Relaxed surfaces of GeMg11Cd6Zn12Se30 (P1)

Miller indices refer to the conventional cell with roughly a = 8.2 Å, b = 10.9 Å, c = 17.6 Å, alpha = 105.7°, beta = 90.0°, gamma = 100.9°. A slab's termination, or an adsorbate's site, needn't be the most stable one. Unless it was free, the lattice is the bulk crystal's, which may come from another functional.

A (010) slab (6 Cd, 1 Ge, 11 Mg, 30 Se and 12 Zn atoms), relaxed in r2SCAN with the first 12 atoms held:
60
Lattice="8.2743 0 0 0.0049 17.7882 0 0 0 22.7907" pbc="T T F"
Mg 2.076 2.955 11.402
Mg 6.203 2.957 11.392
Mg 2.068 8.876 11.382
Mg 6.21 8.871 11.391
Mg 2.104 14.756 11.448
Mg 6.177 14.754 11.427
Se 0.003 4.461 11.458
Se 4.139 4.474 11.464
Se 4.141 10.382 11.464
Se 8.275 10.392 11.462
Se 4.141 16.321 11.452
Se 8.276 16.155 11.677
Se 0.003 4.469 7.121
Se 4.141 4.514 7.098
Se 0.006 16.216 7.096
Se 0.004 10.334 7.162
Se 4.141 10.33 7.161
Se 4.14 16.249 7.158
Zn 2.088 3.431 7.694
Zn 6.194 3.428 7.691
Zn 6.206 15.17 7.745
Zn 2.071 9.265 7.751
Zn 6.211 9.266 7.755
Zn 2.077 15.167 7.752
Se 2.128 1.567 9.212
Se 6.152 1.562 9.207
Mg 4.142 17.739 9.242
Mg 0.003 5.887 9.258
Mg 4.141 5.897 9.259
Se 2.069 7.406 9.276
Se 6.212 7.407 9.281
Mg 0.005 11.806 9.263
Mg 4.14 11.8 9.261
Se 2.073 13.33 9.299
Se 6.209 13.327 9.285
Ge 0.008 17.732 9.312
Se 2.058 1.306 13.386
Se 6.218 1.31 13.38
Se 2.067 7.248 13.385
Se 6.211 7.246 13.391
Se 6.189 13.142 13.438
Zn 0.003 5.855 13.55
Se 2.091 13.141 13.451
Zn 4.144 17.715 13.544
Zn 4.138 5.865 13.555
Zn 4.141 11.739 13.598
Zn 8.276 11.775 13.566
Zn 8.278 17.683 13.643
Cd 2.073 3.31 15.035
Cd 6.205 3.313 15.031
Cd 2.063 9.223 15.062
Cd 6.216 9.222 15.067
Cd 2.051 15.175 15.068
Cd 6.235 15.172 15.058
Se 0.002 4.69 15.676
Se 4.138 4.694 15.679
Se 0.003 10.612 15.698
Se 4.14 10.574 15.726
Se 4.145 16.55 15.663
Se 8.278 16.553 15.795

A (1-23) slab (18 Cd, 3 Ge, 33 Mg, 90 Se and 36 Zn atoms), relaxed in r2SCAN with the first 60 atoms held:
180
Lattice="18.0517 0 0 -4.748 20.3228 0 0 0 25.0184" pbc="T T F"
Mg 8.968 0.211 11.449
Mg 2.32 2.923 11.447
Zn 8.017 4.272 11.442
Se 3.312 5.308 11.39
Se 8.975 6.537 11.352
Mg 1.367 6.977 11.436
Ge 12.807 9.767 11.432
Se 13.859 12.34 11.393
Zn 6.141 12.435 11.449
Se 1.376 13.326 11.361
Mg 11.805 13.826 11.446
Se 7.052 14.723 11.442
Mg 5.176 16.475 11.434
Se 6.163 18.861 11.385
Zn -1.483 19.186 11.449
Se 11.86 20.123 11.352
Se 4.178 1.157 11.459
Cd 14.649 1.56 11.457
Se 15.623 4.014 11.489
Zn 13.709 5.579 11.459
Se 14.675 7.842 11.451
Cd 7.058 8.36 11.475
Se 8.033 10.828 11.5
Zn 0.417 11.061 11.456
Cd -0.536 15.153 11.475
Se 0.441 17.62 11.499
Zn 10.883 17.882 11.469
Se 9.866 2.622 11.561
Se 2.254 9.393 11.583
Se 12.709 16.225 11.562
Se 12.305 5.204 13.439
Se 4.743 12.043 13.414
Se -2.893 18.767 13.418
Mg 5.638 1.589 13.523
Zn 11.336 2.944 13.534
Se 6.636 3.973 13.458
Zn 17.004 4.247 13.528
Mg 4.698 5.65 13.518
Se -0.15 6.541 13.48
Mg 16.091 8.362 13.529
Zn 3.773 9.79 13.512
Se -0.974 10.749 13.472
Zn 9.412 11.086 13.547
Mg -2.865 12.487 13.548
Se 10.35 13.371 13.534
Cd 2.785 13.816 13.549
Mg 8.496 15.148 13.522
Zn 14.187 16.512 13.53
Se 9.484 17.536 13.473
Zn 1.843 17.862 13.531
Mg 7.53 19.195 13.53
Se 2.757 20.155 13.54
Cd -0.061 0.255 13.552
Se 13.175 1.284 13.64
Se 0.9 2.719 13.584
Cd 10.362 6.993 13.555
Se 5.571 8.076 13.649
Se 11.303 9.474 13.631
Se 3.758 16.285 13.574
Se -1.992 14.894 13.667
Se 9.955 2.452 7.031
Se 2.383 9.257 7.046
Se 12.833 16.026 7.04
Se 4.318 1.244 7.118
Se 14.741 8.008 7.133
Ge 5.832 12.324 7.094
Se 15.623 3.826 7.206
Se 3.395 5.361 7.249
Se 9.066 6.803 7.209
Se 1.58 13.535 7.227
Se 7.051 14.563 7.195
Se 0.49 17.409 7.171
Se 11.991 20.309 7.232
Se 7.84 10.733 7.264
Se 13.853 12.127 7.266
Se 6.217 18.835 7.258
Mg 2.657 3.001 7.709
Cd 8.354 4.364 7.727
Mg 14.022 5.688 7.704
Mg 13.084 9.772 7.716
Mg 5.472 16.46 7.697
Mg -1.141 19.243 7.676
Zn 9.412 0.255 7.788
Zn 15.089 1.601 7.847
Zn 1.825 7.07 7.791
Zn 7.424 8.44 7.825
Cd 0.774 11.141 7.768
Zn 12.291 13.841 7.797
Zn -0.041 15.187 7.813
Cd 11.224 17.904 7.787
Zn 17.986 0.194 9.315
Se 13.226 1.077 9.274
Mg 5.613 1.534 9.288
Cd 11.271 2.885 9.283
Mg 17.019 4.248 9.294
Zn 4.665 5.604 9.312
Se -0.01 6.634 9.292
Zn 10.317 6.951 9.303
Se 5.614 7.89 9.309
Mg 16.078 8.304 9.272
Se 11.179 9.276 9.311
Cd 3.669 9.708 9.312
Mg 9.341 11.092 9.29
Zn -2.887 12.436 9.294
Se 10.458 13.414 9.303
Zn 2.788 13.704 9.341
Se -1.901 14.703 9.251
Mg 8.454 15.012 9.283
Cd 14.145 16.449 9.297
Mg 1.831 17.805 9.3
Zn 7.519 19.11 9.304
Se 2.836 20.19 9.314
Se 0.843 2.504 9.402
Se 4.74 12.152 9.437
Se 3.676 16.029 9.419
Se -2.918 18.918 9.442
Se 6.505 3.946 9.511
Se 12.235 5.363 9.456
Se -1.098 10.724 9.524
Se 9.351 17.453 9.525
Se 9.929 2.628 15.522
Se 15.561 3.857 15.482
Se 2.402 9.573 15.53
Se 7.964 10.652 15.497
Se 12.778 16.172 15.517
Se 0.401 17.441 15.493
Se 4.188 1.362 15.623
Se 3.262 5.195 15.632
Se 14.613 8.155 15.608
Se 13.666 12.047 15.612
Se 7.038 14.955 15.613
Se 6.059 18.828 15.626
Mg 8.92 0.259 15.67
Zn 14.572 1.602 15.697
Zn 2.26 2.93 15.686
Mg 7.996 4.303 15.658
Cd 13.646 5.683 15.716
Se 8.849 6.745 15.715
Ge 1.311 7.058 15.726
Zn 6.976 8.393 15.701
Zn 12.713 9.753 15.703
Mg 0.393 11.128 15.662
Cd 6.059 12.492 15.714
Se 1.276 13.556 15.716
Mg 11.773 13.799 15.658
Zn -0.593 15.197 15.724
Zn 5.111 16.533 15.676
Mg 10.852 17.858 15.665
Cd -1.549 19.223 15.699
Se 11.712 20.295 15.698
Zn 0.275 0.38 17.162
Zn 5.99 1.752 17.168
Cd -0.668 4.375 17.25
Zn 10.726 7.168 17.166
Zn -1.679 8.527 17.201
Cd 9.828 11.191 17.222
Zn 3.151 13.958 17.176
Zn 8.843 15.309 17.162
Cd 2.248 17.983 17.23
Mg 11.689 3.092 17.258
Mg 5.087 5.75 17.298
Mg 4.151 9.936 17.286
Mg -2.551 12.532 17.29
Mg -3.511 16.633 17.25
Mg 7.908 19.302 17.286
Se 7.565 0.095 17.836
Se 13.377 1.329 17.796
Se 1.068 2.546 17.77
Se 6.7 3.918 17.825
Se 5.78 8.11 17.802
Se 11.523 9.331 17.784
Se -0.932 10.694 17.806
Se 10.403 13.631 17.817
Se -1.82 14.879 17.802
Se 3.946 16.125 17.772
Se 9.535 17.479 17.818
Se 12.208 5.455 17.902
Se 4.672 12.292 17.937
Se -2.986 18.994 17.89
Se -0.211 6.809 17.963
